Relaxed surfaces of AgGa15O16F16 (P2)

Miller indices refer to the conventional cell with roughly a = 6.8 Å, b = 6.7 Å, c = 11.6 Å, beta = 90.3°. A slab's termination, or an adsorbate's site, needn't be the most stable one. Unless it was free, the lattice is the bulk crystal's, which may come from another functional.

A (110) slab (3 Ag, 48 F, 45 Ga and 48 O atoms), relaxed in r2SCAN+rVV10 with the first 48 atoms held:
144
Lattice="9.3722 0 0 -0.0854 11.6894 0 0 0 28.1178" pbc="T T F"
F 3.725 1.459 11.891
F 8.18 1.716 11.905
F 3.706 7.316 11.886
F 8.388 7.295 11.905
O 8.513 4.428 12.046
O 8.548 10.107 11.966
O 3.836 4.403 12.056
O 3.821 10.221 12.06
Ga 4.908 0.002 12.637
Ga 0.183 5.846 12.633
Ga 4.866 5.846 12.636
Ag 0.139 0.001 12.72
Ga 4.449 2.931 13.042
Ga 9.099 2.972 13.052
Ga 9.115 8.714 13.11
Ga 4.438 8.756 13.074
O 5.474 1.468 13.65
O 0.88 1.583 13.61
O 0.758 7.261 13.686
O 5.435 7.287 13.677
F 0.92 4.394 13.79
F 5.626 4.374 13.786
F 5.578 10.23 13.809
F 0.88 9.972 14.039
F 3.257 5.835 14.244
F 7.902 11.679 14.242
F 7.935 5.834 14.251
F 3.205 11.679 14.253
O 3.12 2.942 14.358
O 7.826 2.919 14.419
O 3.122 8.725 14.402
O 7.746 8.747 14.382
Ga 2.166 1.471 15.032
Ga 6.778 1.483 14.985
Ga 2.095 7.279 14.996
Ga 6.763 7.276 14.987
Ga 2.514 4.376 15.394
Ga 7.209 4.379 15.412
Ga 2.435 10.184 15.366
Ga 7.168 10.172 15.44
O 1.496 5.822 16.003
O 6.183 5.822 16.002
O 1.459 11.666 15.997
O 6.167 11.667 15.975
F 1.288 2.937 16.094
F 6.009 2.918 16.107
F 1.383 8.705 16.232
F 6.056 8.723 16.197
O 4.21 10.036 7.147
F 3.882 1.402 7.19
F 8.404 1.399 7.307
O 4.288 4.303 7.25
O 9.006 4.345 7.254
F 3.632 7.174 7.288
F 8.416 7.258 7.298
O 8.955 10.184 7.289
Ag 4.933 11.602 8.014
Ga 4.683 5.77 8.149
Ga 0.025 5.821 8.153
Ga -0.044 11.675 8.161
Ga 4.463 2.88 8.336
Ga 9.126 2.904 8.325
Ga 4.341 8.644 8.305
Ga 9.126 8.74 8.357
O 0.932 1.463 8.831
O 5.568 7.271 8.797
O 5.719 1.585 8.876
O 0.914 7.299 8.856
F 5.775 10.144 9.141
F 1.063 4.414 9.303
F 5.738 4.443 9.298
F 0.973 10.183 9.371
F 8.079 0.002 9.62
F 3.343 5.831 9.598
F 8.019 5.86 9.577
O 3.208 2.906 9.716
O 7.891 2.962 9.711
O 3.171 8.738 9.732
O 7.834 8.733 9.715
F 3.192 11.678 9.657
Ga 2.148 1.476 10.28
Ga 2.102 7.321 10.325
Ga 6.753 7.321 10.263
Ga 6.859 1.532 10.377
Ga 2.495 4.361 10.722
Ga 7.18 4.4 10.715
Ga 2.469 10.209 10.734
Ga 7.156 10.202 10.704
O 1.565 0.039 11.348
O 6.246 0 11.297
O 1.537 5.878 11.34
O 6.207 5.906 11.327
F 1.364 2.907 11.423
F 6.001 2.963 11.447
F 6.015 8.757 11.439
F 1.406 8.73 11.52
F 8.433 1.466 16.53
F 3.438 1.725 16.626
F 3.712 7.287 16.61
F 8.404 7.314 16.553
O 8.544 4.342 16.721
O 3.849 4.373 16.721
O 3.845 10.038 16.669
O 8.535 10.156 16.712
Ga 0.174 0.01 17.298
Ga 4.838 5.838 17.329
Ga 0.138 5.852 17.311
Ag 4.739 11.661 17.35
Ga 9.155 2.893 17.708
Ga 4.372 2.928 17.762
Ga 4.41 8.669 17.84
Ga 9.109 8.721 17.757
O 0.859 1.479 18.298
O 5.568 1.572 18.268
O 0.806 7.3 18.339
O 5.498 7.246 18.386
F 0.989 4.381 18.453
F 5.666 4.359 18.469
F 0.922 10.24 18.483
F 8.045 0.031 18.643
F 8.031 5.84 18.701
F 5.599 9.933 18.694
F 3.338 5.798 18.781
F 3.298 11.637 18.756
O 7.971 2.891 19.18
O 7.942 8.719 19.235
O 3.244 2.939 19.274
O 3.168 8.745 19.259
Ga 6.853 1.403 19.649
Ga 2.039 1.526 19.733
Ga 6.809 7.235 19.728
Ga 2.004 7.317 19.759
Ga 7.032 4.319 19.899
Ga 2.326 4.43 19.909
Ga 2.254 10.227 19.918
Ga 6.981 10.122 19.99
F 6.087 2.862 20.726
O 1.971 0.053 20.765
F 1.301 2.984 20.751
O 6.678 5.792 20.804
O 1.875 5.881 20.826
F 1.267 8.825 20.784
O 6.616 11.673 20.754
F 6.17 8.663 20.923

A (100) slab (2 Ag, 32 F, 30 Ga and 32 O atoms), relaxed in r2SCAN+rVV10 with the first 40 atoms held:
96
Lattice="6.6303 0 0 0 11.6897 0 0 0 27.1996" pbc="T T F"
Ga 3.331 10.188 11.546
Ga 3.313 4.394 11.567
O 2.181 2.931 11.841
Ga 0.314 8.716 11.827
F 4.66 8.747 11.804
F 1.957 0 11.868
O 4.409 0 11.868
Ag 6.434 0 11.868
F 4.66 2.943 11.931
Ga 0.314 2.974 11.909
F 1.971 5.845 11.868
O 4.447 5.845 11.868
Ga 6.311 5.845 11.868
O 2.181 8.759 11.894
Ga 3.331 1.502 12.189
Ga 3.313 7.295 12.168
O 0.011 4.434 13.027
O 6.531 10.113 13.03
F 6.615 7.302 13.2
F 0.16 1.725 13.376
F 3.283 4.401 13.837
F 3.303 10.258 13.824
O 3.327 7.315 14.034
O 3.31 1.497 14.055
Ga 6.621 4.426 14.898
Ga 6.627 10.235 14.943
F 1.361 8.763 15.082
O 5.467 8.77 15.148
O 1.126 0.034 15.179
Ga 3.001 0.034 15.179
F 5.288 0.034 15.179
Ga 3.597 2.967 15.201
O 5.467 2.988 15.21
O 1.134 5.879 15.179
Ga 3 5.879 15.179
F 5.275 5.879 15.179
Ga 3.597 8.792 15.157
F 1.361 2.996 15.276
Ga 6.627 1.523 15.415
Ga 6.621 7.332 15.461
F 3.313 4.356 7.223
F 3.34 10.225 7.213
O 3.357 7.267 7.449
O 3.341 1.438 7.489
O 5.557 2.919 8.33
O 5.543 8.742 8.335
O 1.094 5.824 8.351
F 1.334 8.726 8.403
Ga 3.594 8.748 8.434
O 1.078 11.685 8.372
Ga 3.599 2.911 8.476
Ga 3.045 5.822 8.463
Ga 0.02 10.192 8.522
Ga 3.041 11.67 8.477
F 1.335 2.926 8.611
Ga 0.013 4.368 8.554
F 5.317 5.812 8.595
F 5.317 11.638 8.687
Ga 0.005 7.289 8.83
Ga 6.617 1.453 8.853
O 3.334 4.375 9.682
O 3.284 10.193 9.667
F 3.323 1.461 10.037
F 3.274 7.289 10.004
F 0.195 9.952 10.376
F 6.623 4.401 10.504
O 6.546 1.619 10.693
O 0.017 7.253 10.687
O 3.324 4.439 16.341
O 3.31 10.255 16.317
F 3.26 7.351 16.534
F 3.344 1.48 16.561
F 6.559 4.493 17.037
F 0.198 10.027 16.978
O 6.547 1.647 17.325
O 6.618 7.311 17.339
Ga 3.312 4.421 18.188
Ga 3.263 10.244 18.171
F 1.922 0.024 18.337
F 4.596 8.773 18.326
F 1.975 5.899 18.427
Ag 6.363 0.001 18.48
Ga 3.279 1.506 18.518
F 4.613 2.938 18.546
Ga 6.325 5.864 18.536
Ga 3.286 7.334 18.482
Ga 0.26 8.733 18.546
O 2.215 2.975 18.634
Ga 0.265 2.971 18.663
O 4.377 5.888 18.676
O 2.2 8.791 18.713
O 4.26 0.001 18.794
O 0.002 4.47 19.601
O 6.451 10.156 19.609
F 6.586 7.338 19.81
F 0.178 1.659 19.962

A (110) slab (3 Ag, 48 F, 45 Ga and 48 O atoms), relaxed in r2SCAN+rVV10 with the first 57 atoms held:
144
Lattice="9.3722 0 0 -0.0854 11.6894 0 0 0 28.2551" pbc="T T F"
F 0.88 9.972 11.683
F 3.257 5.835 11.888
F 7.935 5.834 11.896
F 3.205 11.679 11.897
F 7.902 11.679 11.886
O 3.12 2.942 12.002
O 3.122 8.725 12.046
O 7.746 8.747 12.026
O 7.826 2.919 12.063
Ga 6.778 1.483 12.63
Ga 2.095 7.279 12.64
Ga 6.763 7.276 12.631
Ga 2.166 1.471 12.677
Ga 2.514 4.376 13.039
Ga 2.435 10.184 13.01
Ga 7.209 4.379 13.057
Ga 7.168 10.172 13.084
O 1.496 5.822 13.647
O 6.183 5.822 13.646
O 1.459 11.666 13.642
O 6.167 11.667 13.619
F 1.288 2.937 13.739
F 6.009 2.918 13.752
F 6.056 8.723 13.842
F 1.383 8.705 13.876
F 8.407 1.425 14.221
F 3.49 1.682 14.235
F 3.697 7.261 14.236
F 8.388 7.282 14.216
O 3.857 10.073 14.296
O 3.822 4.394 14.377
O 8.518 4.368 14.386
O 8.502 10.187 14.39
Ga 0.175 5.812 14.966
Ga 4.865 5.812 14.963
Ga 0.132 11.657 14.967
Ag 4.735 11.656 15.05
Ga 4.408 2.938 15.382
Ga 9.131 2.896 15.373
Ga 4.424 8.68 15.44
Ga 9.12 8.722 15.404
O 5.562 1.549 15.941
O 0.783 1.434 15.98
O 5.44 7.227 16.017
O 0.744 7.252 16.007
F 0.935 4.339 16.116
F 5.602 4.36 16.121
F 0.887 10.196 16.14
F 5.562 9.937 16.369
F 3.245 5.8 16.582
F 7.938 5.8 16.574
F 3.212 11.645 16.572
F 7.887 11.645 16.583
O 3.136 2.885 16.749
O 7.802 2.908 16.688
O 3.056 8.713 16.712
O 7.803 8.69 16.732
O 7.286 3.058 7.223
O 2.625 8.874 7.243
O 7.265 8.889 7.228
F 3.256 0.114 7.331
F 7.974 0.174 7.337
O 2.73 3.01 7.266
F 3.292 5.978 7.26
F 7.937 6.011 7.257
Ga 2.266 7.386 8.133
Ga 2.248 1.562 8.175
Ga 6.891 1.593 8.159
Ga 6.916 7.413 8.152
Ga 2.589 4.488 8.267
Ga 7.246 4.515 8.259
Ga 7.161 10.344 8.277
Ga 2.485 10.285 8.351
O 1.358 0.026 8.773
O 6.062 0.041 8.826
O 1.368 5.886 8.763
O 6.036 5.904 8.793
F 1.119 2.897 9.191
F 5.744 2.896 9.212
F 5.886 8.772 9.318
F 1.277 8.768 9.358
F 3.568 1.468 9.629
F 8.08 1.746 9.635
F 3.619 7.338 9.565
F 8.309 7.338 9.552
O 8.45 10.122 9.63
O 3.746 4.456 9.72
O 8.433 4.478 9.697
O 3.729 10.258 9.738
Ga 0.198 5.836 10.237
Ga 4.862 5.838 10.27
Ga 4.79 11.682 10.3
Ag 0.026 11.686 10.358
Ga 4.457 2.958 10.691
Ga 9.126 2.992 10.683
Ga 4.456 8.784 10.724
Ga 9.152 8.734 10.753
O 5.44 1.438 11.323
O 0.846 1.556 11.309
O 0.738 7.219 11.33
O 5.418 7.259 11.324
F 0.918 4.416 11.399
F 5.613 4.4 11.412
F 5.555 10.254 11.466
Ga 2.119 1.382 17.326
Ga 6.851 1.397 17.314
Ga 2.099 7.218 17.32
Ga 6.801 7.206 17.321
Ga 7.215 4.35 17.732
Ga 2.555 4.35 17.745
Ga 7.105 10.139 17.674
Ga 2.446 10.161 17.779
O 1.443 5.744 18.309
O 6.116 5.737 18.316
O 1.408 11.604 18.283
O 6.109 11.618 18.308
F 1.277 2.871 18.418
F 5.969 2.861 18.406
F 5.987 8.612 18.514
F 1.276 8.68 18.519
F 3.624 1.41 18.745
F 8.285 7.18 18.737
F 3.567 7.25 18.74
F 8.2 1.561 18.902
O 8.294 9.987 19.143
O 3.718 4.291 19.228
O 8.407 4.337 19.196
O 3.696 10.123 19.2
Ga 4.898 5.715 19.733
Ga 0.191 5.771 19.684
Ga 4.843 11.566 19.704
Ga 4.633 2.793 19.868
Ga -0.004 2.919 19.874
Ga 4.587 8.631 19.887
Ga 9.247 8.617 19.94
Ag 9.166 11.625 19.882
F 5.637 4.22 20.731
F 0.957 4.302 20.747
F 5.583 10.085 20.732
O 5.104 1.326 20.756
O 0.555 1.481 20.803
O 0.312 7.146 20.818
O 4.997 7.16 20.796
F 0.621 9.984 21.007

A (110) slab (5 Ag, 80 F, 75 Ga and 80 O atoms), relaxed in r2SCAN+rVV10 with the first 95 atoms held:
240
Lattice="9.3722 0 0 -0.0854 11.6894 0 0 0 37.4897" pbc="T T F"
F 3.257 5.835 14.244
F 7.902 11.679 14.242
F 7.935 5.834 14.251
F 3.205 11.679 14.253
O 3.12 2.942 14.358
O 7.826 2.919 14.419
O 3.122 8.725 14.402
O 7.746 8.747 14.382
Ga 2.166 1.471 15.032
Ga 6.778 1.483 14.985
Ga 2.095 7.279 14.996
Ga 6.763 7.276 14.987
Ga 2.514 4.376 15.394
Ga 7.209 4.379 15.412
Ga 2.435 10.184 15.366
Ga 7.168 10.172 15.44
O 1.496 5.822 16.003
O 6.183 5.822 16.002
O 1.459 11.666 15.997
O 6.167 11.667 15.975
F 1.288 2.937 16.094
F 6.009 2.918 16.107
F 1.383 8.705 16.232
F 6.056 8.723 16.197
F 8.407 1.425 16.577
F 3.49 1.682 16.59
F 3.697 7.261 16.591
F 8.388 7.282 16.572
O 3.822 4.394 16.732
O 8.518 4.368 16.742
O 3.857 10.073 16.652
O 8.502 10.187 16.745
Ga 0.175 5.812 17.322
Ga 4.865 5.812 17.319
Ga 0.132 11.657 17.323
Ag 4.735 11.656 17.406
Ga 4.408 2.938 17.738
Ga 9.131 2.896 17.728
Ga 4.424 8.68 17.796
Ga 9.12 8.722 17.76
O 0.783 1.434 18.336
O 5.562 1.549 18.296
O 5.44 7.227 18.372
O 0.744 7.252 18.363
F 0.935 4.339 18.472
F 5.602 4.36 18.476
F 0.887 10.196 18.495
F 5.562 9.937 18.725
F 3.245 5.8 18.937
F 7.938 5.8 18.93
F 3.212 11.645 18.928
F 7.887 11.645 18.939
O 7.802 2.908 19.044
O 3.136 2.885 19.105
O 3.056 8.713 19.068
O 7.803 8.69 19.087
Ga 2.087 1.449 19.671
Ga 6.847 1.436 19.718
Ga 2.072 7.242 19.673
Ga 6.776 7.245 19.682
Ga 2.518 4.344 20.098
Ga 7.196 4.342 20.08
Ga 2.478 10.138 20.126
Ga 7.117 10.15 20.052
O 1.493 5.787 20.688
O 6.177 5.787 20.689
O 1.477 11.632 20.661
O 6.14 11.632 20.683
F 1.318 2.884 20.793
F 5.97 2.902 20.78
F 1.366 8.689 20.883
F 6.065 8.67 20.918
F 3.716 1.39 21.263
F 8.171 1.648 21.276
F 3.697 7.247 21.258
F 8.379 7.227 21.277
O 8.538 10.039 21.338
O 3.827 4.334 21.428
O 8.504 4.36 21.418
O 3.812 10.153 21.431
Ga 0.174 5.778 22.005
Ga 4.857 5.778 22.008
Ga 4.814 11.622 22.009
Ag 0.044 11.622 22.092
Ga 4.44 2.862 22.414
Ga 9.09 2.903 22.424
Ga 4.429 8.687 22.445
Ga 9.106 8.646 22.482
O 5.465 1.4 23.022
O 0.871 1.515 22.982
O 5.425 7.218 23.049
O 0.749 7.193 23.058
F 0.911 4.326 23.162
F 5.617 4.305 23.158
F 5.569 10.162 23.181
O 4.232 10.036 7.142
F 3.906 1.394 7.188
O 4.309 4.295 7.248
O 9.015 4.335 7.25
F 8.41 1.386 7.31
F 3.657 7.172 7.279
F 8.422 7.249 7.292
O 8.979 10.177 7.283
Ag 4.954 11.597 8.017
Ga 0.038 5.813 8.146
Ga 4.706 5.767 8.14
Ga -0.029 11.667 8.161
Ga 4.48 2.873 8.335
Ga 9.134 2.893 8.321
Ga 4.363 8.643 8.299
Ga 9.136 8.729 8.344
O 0.946 1.458 8.825
O 0.932 7.295 8.837
O 5.589 7.269 8.789
O 5.735 1.58 8.884
F 5.804 10.139 9.132
F 1.079 4.412 9.296
F 5.765 4.441 9.289
F 0.986 10.19 9.378
F 3.363 5.829 9.583
F 8.04 5.859 9.574
F 8.024 11.685 9.633
O 3.218 2.896 9.707
O 7.916 2.952 9.719
O 3.188 8.739 9.722
O 7.862 8.73 9.716
F 3.199 11.677 9.664
Ga 2.154 1.472 10.279
Ga 2.121 7.322 10.302
Ga 6.768 7.324 10.258
Ga 6.875 1.529 10.385
Ga 2.509 4.355 10.706
Ga 7.194 4.398 10.71
Ga 2.467 10.207 10.731
Ga 7.196 10.194 10.72
O 1.565 5.882 11.325
O 6.227 5.909 11.321
O 6.185 11.678 11.294
O 1.577 0.047 11.371
F 1.381 2.903 11.423
F 6.017 2.967 11.439
F 6.036 8.759 11.425
F 1.432 8.717 11.516
F 3.766 1.458 11.892
F 8.165 1.721 11.944
F 3.735 7.307 11.887
F 8.426 7.303 11.904
O 3.852 4.394 12.029
O 8.532 4.438 12.033
O 8.583 10.091 11.992
O 3.817 10.218 12.054
Ga 4.877 5.849 12.621
Ga 0.215 5.854 12.608
Ga 4.836 11.683 12.616
Ag 0.153 0.011 12.752
Ga 4.445 2.93 13.048
Ga 9.099 2.986 13.058
Ga 9.126 8.702 13.132
Ga 4.421 8.759 13.077
O 5.482 1.461 13.645
O 0.866 1.602 13.641
O 0.764 7.251 13.697
O 5.447 7.3 13.662
F 0.931 4.4 13.776
F 5.625 4.383 13.772
F 5.589 10.224 13.788
F 0.884 9.949 14.063
F 0.866 9.894 23.414
F 3.253 5.766 23.636
F 7.918 5.765 23.643
F 7.907 11.607 23.607
O 3.12 2.872 23.735
O 7.728 8.664 23.733
F 3.206 11.611 23.65
O 7.811 2.861 23.77
O 3.109 8.653 23.764
Ga 6.779 1.419 24.332
Ga 2.152 1.406 24.405
Ga 2.08 7.211 24.361
Ga 6.739 7.201 24.36
Ga 2.427 10.112 24.744
Ga 2.523 4.312 24.779
Ga 7.194 4.308 24.791
Ga 7.186 10.086 24.8
O 6.211 11.596 25.335
F 1.287 2.895 25.448
O 1.497 5.762 25.395
O 6.174 5.757 25.404
O 1.438 11.6 25.365
F 6.024 2.841 25.463
F 1.411 8.638 25.605
F 6.079 8.656 25.574
F 8.444 1.411 25.893
F 8.407 7.253 25.928
F 3.423 1.655 26.01
F 3.724 7.224 25.985
O 3.863 9.971 26.021
O 3.855 4.3 26.101
O 8.537 4.277 26.092
O 8.544 10.078 26.081
Ga 0.129 5.79 26.686
Ga 4.83 5.773 26.722
Ga 0.078 11.637 26.671
Ag 4.758 11.594 26.697
Ga 9.15 2.832 27.08
Ga 4.366 2.855 27.142
Ga 9.099 8.655 27.144
Ga 4.414 8.606 27.209
O 5.574 1.506 27.63
O 0.858 1.419 27.667
O 0.799 7.239 27.719
F 0.986 4.318 27.827
O 5.496 7.185 27.773
F 5.663 4.291 27.852
F 0.916 10.18 27.86
F 7.952 11.658 28.003
F 8.029 5.773 28.079
F 5.596 9.874 28.07
F 3.308 11.563 28.106
F 3.337 5.734 28.154
O 7.971 2.827 28.555
O 3.167 8.683 28.622
O 7.935 8.655 28.621
O 3.242 2.877 28.653
Ga 6.852 1.34 29.017
Ga 2.034 1.468 29.103
Ga 6.803 7.171 29.113
Ga 2.001 7.261 29.135
Ga 7.031 4.255 29.276
Ga 2.32 4.369 29.285
Ga 2.265 10.171 29.278
Ga 6.972 10.057 29.372
F 6.083 2.795 30.096
F 1.295 2.924 30.124
O 6.624 11.614 30.128
O 1.902 11.684 30.131
O 6.68 5.725 30.186
O 1.876 5.823 30.2
F 1.277 8.772 30.157
F 6.161 8.601 30.307
